Relaxed crystal structures

Bi4GeSe7 (P-3m1), relaxed in r2SCANh:
{"group": "P-3m1", "cell": {"a": 4.125, "c": 23.424}, "sites": [["Bi", "2d", "1/3", "2/3", 0.151], ["Bi", "2d", "1/3", "2/3", 0.4167], ["Ge", "1a", 0, 0, 0], ["Se", "1b", 0, 0, 0.5], ["Se", "2c", 0, 0, 0.2172], ["Se", "2d", "1/3", "2/3", 0.6497], ["Se", "2d", "1/3", "2/3", 0.9334]]}

SrGa4Se7 (Pc), relaxed in r2SCAN+rVV10:
{"group": "Pc", "cell": {"a": 7.643, "b": 6.568, "c": 12.834, "beta": 102.02}, "sites": [["Ga", "2a", 0, 0.0979, 0], ["Ga", "2a", 0.2464, 0.3972, 0.4976], ["Ga", "2a", 0.3624, 0.2577, 0.2188], ["Ga", "2a", 0.5005, 0.1064, -0.028], ["Sr", "2a", 0.7857, 0.5348, 0.1427], ["Se", "2a", 0.0595, 0.152, 0.1883], ["Se", "2a", 0.2101, 0.2693, 0.9068], ["Se", "2a", 0.3947, 0.3907, 0.679], ["Se", "2a", 0.4751, 0.2468, 0.4137], ["Se", "2a", 0.6025, 0.088, 0.1604], ["Se", "2a", 0.7354, 0.2803, 0.9108], ["Se", "2a", 0.9549, 0.2553, 0.4565]]}

Bi4MgSe7 (P-3m1), relaxed in r2SCAN+rVV10:
{"group": "P-3m1", "cell": {"a": 4.104, "c": 22.802}, "sites": [["Bi", "2d", "1/3", "2/3", 0.1518], ["Bi", "2d", "1/3", "2/3", 0.4144], ["Mg", "1a", 0, 0, 0], ["Se", "1b", 0, 0, 0.5], ["Se", "2c", 0, 0, 0.2202], ["Se", "2d", "1/3", "2/3", 0.6547], ["Se", "2d", "1/3", "2/3", 0.9363]]}

MgSb4Se7 (P-3m1), relaxed in r2SCAN:
{"group": "P-3m1", "cell": {"a": 4.03, "c": 23.123}, "sites": [["Sb", "2d", "1/3", "2/3", 0.149], ["Sb", "2d", "1/3", "2/3", 0.4181], ["Mg", "1a", 0, 0, 0], ["Se", "1b", 0, 0, 0.5], ["Se", "2c", 0, 0, 0.2148], ["Se", "2d", "1/3", "2/3", 0.6488], ["Se", "2d", "1/3", "2/3", 0.9358]]}

BaIn4Se7 (Pc), relaxed in r2SCAN+rVV10:
{"group": "Pc", "cell": {"a": 8.153, "b": 6.868, "c": 13.432, "beta": 103.2}, "sites": [["In", "2a", 0, 0.1169, 0], ["In", "2a", 0.2465, 0.3758, 0.4996], ["In", "2a", 0.3737, 0.2687, 0.2226], ["In", "2a", 0.5073, 0.1286, 0.9675], ["Ba", "2a", 0.7964, 0.5747, 0.1583], ["Se", "2a", 0.0638, 0.1723, 0.1947], ["Se", "2a", 0.2082, 0.2852, 0.9016], ["Se", "2a", 0.4042, 0.3652, 0.6866], ["Se", "2a", 0.4925, 0.241, 0.4225], ["Se", "2a", 0.6232, 0.1134, 0.163], ["Se", "2a", 0.7398, 0.3173, 0.9086], ["Se", "2a", 0.9465, 0.2445, 0.4566]]}
